Relaxed point defects in Zn2PN3 (Cmc21)

Each is one defect in a periodic cell, named by the atoms that it adds and removes. Nearby atoms may have rearranged, and its site needn't be the most stable one. Unless it was free, the lattice is the bulk crystal's, which may come from another functional.

P in place of one Zn atom (N48P17Zn31, charge +2, atomic moments summing to 0.7 μB), loosely relaxed in r2SCAN:
96
Lattice="9.3292 -5.4477 0 -9.3292 -5.4477 0 0 -5.4477 -9.8614" pbc="T T T"
Zn 1.531 -9.044 -9.85
P -4.677 -8.948 -9.85
Zn -3.13 -11.8 -9.85
Zn 3.218 -11.709 -9.82
Zn 6.233 -11.746 -9.838
P 1.615 -14.405 -9.735
N 0.034 -11.568 -8.2
N -4.645 -8.778 -8.176
N 4.663 -8.809 -8.202
N 0.02 -6.088 -8.25
N -7.927 -9.188 -8.038
N -3.307 -11.966 -7.86
N -1.346 -9.274 -7.884
N 1.347 -9.242 -7.862
N 8.01 -9.223 -7.891
N 3.333 -6.49 -7.884
N 3.345 -11.935 -7.841
N -3.296 -6.493 -7.841
P 0.009 -10.03 -7.45
P -0.015 -4.597 -7.508
Zn -1.545 -12.756 -7.371
Zn -3.111 -10.044 -7.361
Zn 3.133 -9.999 -7.36
Zn 6.211 -10.006 -7.37
P -4.639 -7.26 -7.41
Zn -1.534 -7.33 -7.403
Zn 1.563 -7.311 -7.394
P 4.672 -7.295 -7.449
Zn 1.589 -12.673 -7.317
Zn -6.118 -10.037 -7.344
N 0.002 -10.26 -5.754
N 0.082 -4.786 -5.822
N -4.655 -7.501 -5.721
N 4.659 -7.515 -5.744
N -1.346 -12.566 -5.397
N 1.354 -12.553 -5.374
N -6.008 -9.809 -5.389
N -3.32 -9.813 -5.385
N 3.321 -9.82 -5.37
N 6.021 -9.805 -5.375
N -1.322 -7.072 -5.424
N 1.38 -7.116 -5.406
P -0.008 -11.773 -4.989
P -4.658 -9.021 -4.973
P 4.666 -9.031 -4.976
P 0.04 -6.323 -5.025
Zn -3.121 -11.755 -4.918
Zn 3.136 -11.747 -4.883
Zn 1.53 -9.052 -4.913
Zn -7.776 -9.03 -4.898
Zn -1.535 -9.018 -4.944
Zn -3.103 -6.297 -4.908
Zn 3.142 -6.306 -4.904
Zn -1.522 -3.594 -4.896
N -0.02 -11.557 -3.299
N -4.683 -8.798 -3.274
N 4.645 -8.812 -3.253
N 0.033 -6.115 -3.303
N -1.372 -9.24 -2.966
N 1.307 -9.26 -2.898
N -6.012 -6.485 -2.876
N -3.311 -6.52 -2.914
N 3.309 -6.511 -2.894
N 6.01 -6.519 -2.925
N -1.338 -3.842 -2.884
N 1.347 -3.803 -2.924
P -0.055 -10.052 -2.542
Zn -3.141 -10.023 -2.467
Zn 3.088 -10.008 -2.476
Zn -7.804 -7.311 -2.478
P -4.663 -7.29 -2.506
Zn -1.53 -7.314 -2.485
Zn 1.548 -7.335 -2.505
P 4.666 -7.291 -2.512
Zn 7.78 -7.334 -2.46
Zn -3.151 -4.586 -2.465
P 0.026 -4.62 -2.522
Zn 3.133 -4.564 -2.454
N -0.194 -10.357 -0.881
N -4.676 -7.518 -0.8
N 4.678 -7.492 -0.793
N 0.101 -4.924 -0.815
N -1.315 -7.148 -0.469
N -3.47 -4.424 -0.466
N 3.306 -4.365 -0.459
N 5.988 -4.381 -0.467
N 1.327 -1.662 -0.489
N -1.371 -1.755 -0.441
N 1.425 -7.299 -0.326
N -6.209 -4.156 -0.337
P -0.04 -0.926 -0.086
Zn -1.57 -9.073 -0.019
P 0.003 -6.383 -0.006
Zn -6.242 -6.35 -0.002
Zn -1.584 -3.678 -0.004
P 4.656 -3.59 -0.044
